Relaxed structures: In0.6875Al0.125Ga0.1875As0.875Sb0.125/In0.9375Al0.0625As on GaSb(001)

Each layer is strained to the substrate's lattice, and an alloy is one quasirandom cell.

Bulk In0.6875Al0.125Ga0.1875As0.875Sb0.125, strained in its (001) plane (2 Al, 14 As, 3 Ga, 11 In and 2 Sb atoms), relaxed in r2SCAN+rVV10:
32
Lattice="8.6394 0 0 0 8.6394 0 0 0 11.7878" pbc="T T T"
In 4.302 0.013 0.629
In 0.054 0.11 0.72
In 4.363 4.291 0.705
Ga 8.59 4.208 0.78
As 2.072 4.291 2.096
As 2.187 0.011 2.22
As 6.559 4.199 2.231
Sb 6.482 0.098 2.355
In 2.139 2.198 3.71
In 2.114 6.43 3.68
Ga 6.506 2.284 3.789
In 6.516 6.344 3.766
As 4.415 2.204 5.1
As 8.546 2.279 5.219
As 4.306 6.461 5.18
As 0.004 6.367 5.303
In 4.382 0.044 6.627
In 8.583 0.022 6.66
In 4.358 4.297 6.662
Al 8.595 4.305 6.678
As 2.066 4.291 7.96
As 2.168 0.029 8.069
As 6.56 4.312 8.164
As 6.477 0.017 8.269
In 2.127 2.21 9.543
In 2.205 6.434 9.474
Al 6.414 6.453 9.506
Ga 6.504 2.197 9.579
As 4.401 2.183 10.91
As 4.407 6.446 10.937
As 8.556 2.269 11.02
Sb 8.551 6.378 11.063

A superlattice of the two layers (3 Al, 45 As, 5 Ga, 40 In and 3 Sb atoms), relaxed in r2SCAN:
96
Lattice="8.6394 0 0 0 8.6394 0 0 0 35.6969" pbc="T T T"
In 0.082 0.01 0.676
In 4.233 0.016 0.735
Ga 0.003 4.284 0.76
In 4.319 4.286 0.767
As 6.581 4.218 2.197
As 2.055 4.318 2.162
Sb 6.506 0.097 2.322
As 2.13 8.634 2.296
In 2.102 2.204 3.735
Ga 6.532 2.293 3.755
In 2.107 6.432 3.753
In 6.516 6.35 3.752
As 4.424 2.203 5.064
As 8.527 2.285 5.241
As 4.324 6.465 5.195
As 8.617 6.368 5.328
In 4.392 0.058 6.621
In 8.573 0.026 6.672
In 4.368 4.286 6.651
Al 8.586 4.308 6.688
As 2.069 4.29 7.947
As 2.171 0.034 8.06
As 6.559 4.31 8.165
As 6.473 0.023 8.277
In 2.123 2.214 9.536
In 2.199 6.433 9.462
Al 6.413 6.451 9.494
Ga 6.505 2.203 9.579
As 4.403 2.195 10.893
As 4.407 6.433 10.912
As 8.553 2.269 11.021
Sb 8.544 6.379 11.057
In 4.316 0.008 12.361
In 0.042 0.11 12.51
In 4.375 4.293 12.485
Ga 8.587 4.208 12.567
As 2.216 0.014 13.946
As 2.081 4.292 13.861
As 6.559 4.202 14.036
Sb 6.453 0.094 14.13
In 2.179 2.183 15.445
In 2.144 6.449 15.408
Ga 6.478 2.27 15.579
In 6.505 6.354 15.57
As 4.395 2.217 16.928
As 8.58 2.186 16.911
As 4.28 6.439 16.976
As 0.051 6.461 17.016
In 4.334 0.021 18.417
In 8.634 0.034 18.452
In 0.026 4.291 18.5
In 4.3 4.311 18.519
As 2.172 0.04 19.953
As 6.476 0.005 19.96
As 2.158 4.287 20.036
As 6.487 4.32 19.984
In 6.479 2.157 21.486
In 2.16 6.505 21.458
In 6.485 6.487 21.474
In 2.165 2.14 21.56
As 4.351 2.156 23.039
As 8.613 2.155 23.036
As 0.005 6.488 22.977
As 4.32 6.485 22.971
In 4.345 4.347 24.513
In 8.616 4.345 24.516
In 4.348 8.613 24.518
In 8.613 8.616 24.522
As 2.162 -0.001 25.982
As 2.163 4.319 25.987
As 6.478 4.424 26.08
As 6.479 8.533 26.076
In 2.165 2.155 27.486
In 6.475 2.153 27.48
In 2.163 6.483 27.482
Al 6.477 6.485 27.476
As 4.428 6.496 28.884
As 8.531 6.484 28.87
As 4.323 2.14 28.993
As 8.636 2.15 28.975
In 4.355 4.349 30.418
In 8.602 4.347 30.419
In 8.617 8.605 30.447
In 4.34 8.604 30.492
As 2.159 4.355 31.869
As 6.477 4.321 31.968
As 2.136 8.6 31.968
As 6.501 8.626 32.015
In 2.139 2.204 33.38
In 6.495 2.173 33.49
In 2.137 6.427 33.483
In 6.496 6.454 33.509
As 4.278 2.162 34.911
As 0.036 2.272 34.983
As 0.004 6.347 35.046
As 4.308 6.462 34.976
